Relaxed structures from a DFT study of Ru(CO)5 adsorbed on Ru/Si-terminated CsCl-type RuSi(110)

They can include metastable forms and reference structures, such as a clean host or a free molecule. Learned potentials proposed many of the starting structures, and made any amorphous part.

A slab (C5O5Ru57Si56), relaxed in rev-vdW-DF2 with the first 56 atoms held:
123
Lattice="14.3579 0 0 -4.786 11.8446 0 0 0 25" pbc="T T F"
Si 3.59 0 6
Si 10.768 0 6
Ru 1.196 0.846 6
Ru 8.375 0.846 6
Si 5.982 1.692 6
Si 13.161 1.692 6
Ru 3.59 2.538 6
Ru 10.768 2.538 6
Si 1.196 3.384 6
Si 8.375 3.384 6
Ru -1.196 4.23 6
Ru 5.982 4.23 6
Si 3.59 5.076 6
Si 10.768 5.076 6
Ru 1.196 5.922 6
Ru 8.375 5.922 6
Si -1.196 6.768 6
Si 5.982 6.768 6
Ru 3.59 7.614 6
Ru 10.768 7.614 6
Si 1.197 8.46 6
Si 8.375 8.46 6
Ru -1.196 9.306 6
Ru 5.982 9.306 6
Si -3.59 10.152 6
Si 3.59 10.152 6
Ru 1.197 10.999 6
Ru 8.375 10.999 6
Si 0 0 8.072
Si 7.179 0 8.072
Ru 4.786 0.846 8.072
Ru 11.965 0.846 8.072
Si 2.393 1.692 8.072
Si 9.572 1.692 8.072
Ru 0 2.538 8.072
Ru 7.179 2.538 8.072
Si 4.786 3.384 8.072
Si 11.965 3.384 8.072
Ru 2.393 4.23 8.072
Ru 9.572 4.23 8.072
Si 0 5.076 8.072
Si 7.179 5.076 8.072
Ru -2.393 5.922 8.072
Ru 4.786 5.922 8.072
Si 2.393 6.768 8.072
Si 9.572 6.768 8.072
Ru 0 7.614 8.072
Ru 7.179 7.614 8.072
Si -2.393 8.46 8.072
Si 4.786 8.46 8.072
Ru 2.393 9.306 8.072
Ru 9.572 9.306 8.072
Si 0 10.152 8.072
Si 7.179 10.152 8.072
Ru -2.393 10.999 8.072
Ru 4.786 10.999 8.072
Ru 1.188 0.843 10.088
Ru 8.361 0.846 10.076
Ru 3.59 2.538 10.085
Ru 10.768 2.538 10.066
Ru -1.182 4.231 10.076
Ru 5.992 4.233 10.088
Ru 1.207 5.937 10.088
Ru 8.343 5.969 10.139
Ru 3.602 7.626 10.089
Ru 10.732 7.659 10.138
Si 8.376 8.461 10.145
Ru -1.209 9.296 10.089
Ru 6.02 9.262 10.138
Ru 1.186 10.984 10.088
Ru 8.408 10.952 10.138
Si 3.592 0.003 10.18
Si 10.76 0.011 10.175
Si 5.981 1.69 10.183
Si 13.161 1.708 10.18
Si 1.198 3.387 10.183
Si 8.377 3.369 10.18
Si 3.588 5.074 10.18
Si 10.777 5.066 10.176
Si -1.183 6.764 10.181
Si 5.965 6.755 10.201
Si 1.197 8.46 10.187
Si -3.572 10.166 10.201
Si 3.576 10.157 10.181
Ru 4.795 0.847 12.12
Ru 11.959 0.864 12.103
Ru 0.001 2.544 12.126
Ru 7.179 2.533 12.126
Ru 2.385 4.23 12.12
Ru 9.578 4.212 12.104
Ru -2.381 5.907 12.105
Ru 4.765 5.901 12.122
Ru 0 7.616 12.13
Ru 2.393 9.305 12.13
Ru -2.371 11.02 12.122
Ru 4.774 11.014 12.104
Si -0.01 0.045 12.233
Si 7.189 5.032 12.235
Si 9.593 6.736 12.239
Si -2.363 8.438 12.23
Si 4.756 8.483 12.229
Si 7.159 10.185 12.238
Si 7.178 -0.001 12.301
Si 2.408 1.713 12.301
Si 9.567 1.692 12.307
Si 4.772 3.364 12.301
Si 11.97 3.385 12.307
Si 0.001 5.077 12.301
Si 2.373 6.76 12.293
Ru 7.156 7.598 12.34
Ru 9.596 9.324 12.338
Si 0.02 10.162 12.292
C 6.674 7.27 14.29
C 10.071 9.664 14.29
O 5.871 6.704 14.944
Ru 8.37 8.476 14.873
O -3.479 10.23 14.939
C 9.488 6.896 15.184
C 7.252 10.059 15.172
O 10.105 6.028 15.618
O 6.639 10.929 15.606
C 8.367 8.484 16.745
O 8.366 8.491 17.899

A slab (C5O5Ru57Si56), relaxed in rev-vdW-DF2 with the first 56 atoms held:
123
Lattice="14.3579 0 0 -4.786 11.8446 0 0 0 25" pbc="T T F"
Si 3.59 0 6
Si 10.768 0 6
Ru 1.196 0.846 6
Ru 8.375 0.846 6
Si 5.982 1.692 6
Si 13.161 1.692 6
Ru 3.59 2.538 6
Ru 10.768 2.538 6
Si 1.196 3.384 6
Si 8.375 3.384 6
Ru -1.196 4.23 6
Ru 5.982 4.23 6
Si 3.59 5.076 6
Si 10.768 5.076 6
Ru 1.196 5.922 6
Ru 8.375 5.922 6
Si -1.196 6.768 6
Si 5.982 6.768 6
Ru 3.59 7.614 6
Ru 10.768 7.614 6
Si 1.197 8.46 6
Si 8.375 8.46 6
Ru -1.196 9.306 6
Ru 5.982 9.306 6
Si -3.59 10.152 6
Si 3.59 10.152 6
Ru 1.197 10.999 6
Ru 8.375 10.999 6
Si 0 0 8.072
Si 7.179 0 8.072
Ru 4.786 0.846 8.072
Ru 11.965 0.846 8.072
Si 2.393 1.692 8.072
Si 9.572 1.692 8.072
Ru 0 2.538 8.072
Ru 7.179 2.538 8.072
Si 4.786 3.384 8.072
Si 11.965 3.384 8.072
Ru 2.393 4.23 8.072
Ru 9.572 4.23 8.072
Si 0 5.076 8.072
Si 7.179 5.076 8.072
Ru -2.393 5.922 8.072
Ru 4.786 5.922 8.072
Si 2.393 6.768 8.072
Si 9.572 6.768 8.072
Ru 0 7.614 8.072
Ru 7.179 7.614 8.072
Si -2.393 8.46 8.072
Si 4.786 8.46 8.072
Ru 2.393 9.306 8.072
Ru 9.572 9.306 8.072
Si 0 10.152 8.072
Si 7.179 10.152 8.072
Ru -2.393 10.999 8.072
Ru 4.786 10.999 8.072
Ru 1.208 0.86 10.088
Ru 8.343 0.893 10.139
Ru 3.603 2.549 10.09
Ru 10.732 2.583 10.138
Si 8.376 3.384 10.145
Ru -1.209 4.219 10.089
Ru 6.02 4.186 10.138
Ru 1.186 5.908 10.088
Ru 8.408 5.875 10.139
Ru 3.576 7.614 10.076
Ru 10.76 7.611 10.088
Ru -1.196 9.307 10.085
Ru 5.983 9.306 10.066
Ru 1.206 11.002 10.088
Ru 8.39 10.999 10.076
Si 5.965 1.679 10.201
Si 13.175 1.688 10.181
Si 1.197 3.384 10.187
Si 3.577 5.081 10.181
Si 10.787 5.09 10.201
Si -1.194 6.772 10.18
Si 5.974 6.779 10.176
Si 1.196 8.459 10.183
Si 8.375 8.476 10.18
Si 3.591 10.137 10.18
Si -3.588 10.155 10.183
Si -1.198 11.842 10.18
Si 5.992 11.834 10.176
Ru 4.765 0.825 12.122
Ru 11.977 0.83 12.104
Ru 0 2.54 12.13
Ru 2.393 4.228 12.13
Ru -2.371 5.944 12.121
Ru 4.774 5.938 12.104
Ru 0.009 7.616 12.12
Ru 7.173 7.632 12.104
Ru 2.393 9.301 12.126
Ru 9.573 9.312 12.126
Ru -2.4 10.998 12.12
Ru 4.793 10.981 12.104
Si 9.593 1.66 12.238
Si 4.756 3.407 12.229
Si 11.995 3.361 12.229
Si 7.158 5.108 12.239
Si 9.562 6.813 12.233
Si 2.403 11.801 12.234
Si 0.001 0.001 12.301
Si 2.373 1.683 12.293
Ru 7.156 2.523 12.339
Ru 9.598 4.247 12.339
Si 0.021 5.085 12.292
Si 2.392 6.768 12.301
Si -2.378 8.481 12.3
Si 4.782 8.46 12.307
Si -0.014 10.132 12.301
Si 7.184 10.152 12.307
C 6.68 2.191 14.29
C 10.079 4.585 14.289
O 5.877 1.627 14.946
Ru 8.382 3.389 14.872
O 10.887 5.152 14.937
C 9.511 1.815 15.177
C 7.281 4.981 15.178
O 10.136 0.953 15.61
O 6.68 5.86 15.613
C 8.36 3.373 16.744
O 8.342 3.36 17.898

A slab (C5O5Ru57Si56), relaxed in rev-vdW-DF2 with the first 56 atoms held:
123
Lattice="14.3579 0 0 -4.786 11.8446 0 0 0 25" pbc="T T F"
Si 3.59 0 6
Si 10.768 0 6
Ru 1.196 0.846 6
Ru 8.375 0.846 6
Si 5.982 1.692 6
Si 13.161 1.692 6
Ru 3.59 2.538 6
Ru 10.768 2.538 6
Si 1.196 3.384 6
Si 8.375 3.384 6
Ru -1.196 4.23 6
Ru 5.982 4.23 6
Si 3.59 5.076 6
Si 10.768 5.076 6
Ru 1.196 5.922 6
Ru 8.375 5.922 6
Si -1.196 6.768 6
Si 5.982 6.768 6
Ru 3.59 7.614 6
Ru 10.768 7.614 6
Si 1.197 8.46 6
Si 8.375 8.46 6
Ru -1.196 9.306 6
Ru 5.982 9.306 6
Si -3.59 10.152 6
Si 3.59 10.152 6
Ru 1.197 10.999 6
Ru 8.375 10.999 6
Si 0 0 8.072
Si 7.179 0 8.072
Ru 4.786 0.846 8.072
Ru 11.965 0.846 8.072
Si 2.393 1.692 8.072
Si 9.572 1.692 8.072
Ru 0 2.538 8.072
Ru 7.179 2.538 8.072
Si 4.786 3.384 8.072
Si 11.965 3.384 8.072
Ru 2.393 4.23 8.072
Ru 9.572 4.23 8.072
Si 0 5.076 8.072
Si 7.179 5.076 8.072
Ru -2.393 5.922 8.072
Ru 4.786 5.922 8.072
Si 2.393 6.768 8.072
Si 9.572 6.768 8.072
Ru 0 7.614 8.072
Ru 7.179 7.614 8.072
Si -2.393 8.46 8.072
Si 4.786 8.46 8.072
Ru 2.393 9.306 8.072
Ru 9.572 9.306 8.072
Si 0 10.152 8.072
Si 7.179 10.152 8.072
Ru -2.393 10.999 8.072
Ru 4.786 10.999 8.072
Ru 1.197 0.846 10.066
Ru 8.375 0.846 10.085
Ru 3.603 2.538 10.076
Ru 10.777 2.541 10.088
Ru 5.993 4.244 10.088
Ru -1.229 4.277 10.139
Ru 8.388 5.933 10.089
Ru 1.16 5.967 10.138
Si -1.197 6.768 10.145
Ru 3.577 7.603 10.09
Ru 10.805 7.57 10.137
Ru -1.164 9.259 10.139
Ru 5.971 9.292 10.088
Ru 1.187 10.995 10.088
Ru 8.361 10.998 10.076
Si 3.588 0.016 10.18
Si 5.983 1.694 10.183
Si 13.162 1.676 10.18
Si 1.205 3.373 10.176
Si 8.373 3.381 10.18
Si 3.602 5.072 10.181
Si 10.75 5.062 10.201
Si 5.982 6.768 10.187
Si 1.214 8.474 10.202
Si 8.362 8.465 10.181
Si -3.599 10.163 10.176
Si 3.591 10.155 10.18
Si 5.981 11.842 10.183
Ru 11.964 0.84 12.126
Ru 4.785 0.851 12.126
Ru 0.005 2.521 12.104
Ru 7.17 2.537 12.12
Ru 2.405 4.214 12.105
Ru 9.55 4.207 12.121
Ru 4.785 5.925 12.13
Ru 7.179 7.612 12.13
Ru 2.413 9.328 12.122
Ru 9.559 9.322 12.104
Ru -2.399 11.016 12.104
Ru 4.793 10.999 12.12
Si 11.974 3.339 12.233
Si 0.02 5.044 12.239
Si 2.422 6.745 12.23
Si 9.541 6.791 12.229
Si -2.414 8.492 12.238
Si -0.01 10.196 12.234
Si 7.193 0.02 12.301
Si 14.353 0 12.307
Si 2.397 1.692 12.307
Si 9.557 1.671 12.301
Si 4.787 3.385 12.301
Si 7.158 5.067 12.293
Ru 11.937 5.905 12.338
Ru 0.022 7.628 12.341
Si 4.806 8.469 12.293
Si 7.177 10.151 12.301
C 11.457 5.568 14.286
C 0.495 7.963 14.294
O 10.652 5.001 14.938
Ru -1.205 6.767 14.873
O 1.301 8.528 14.946
C -0.085 5.187 15.181
C -2.325 8.348 15.176
O 0.53 4.319 15.616
O -2.944 9.214 15.608
C -1.22 6.761 16.745
O -1.233 6.756 17.899
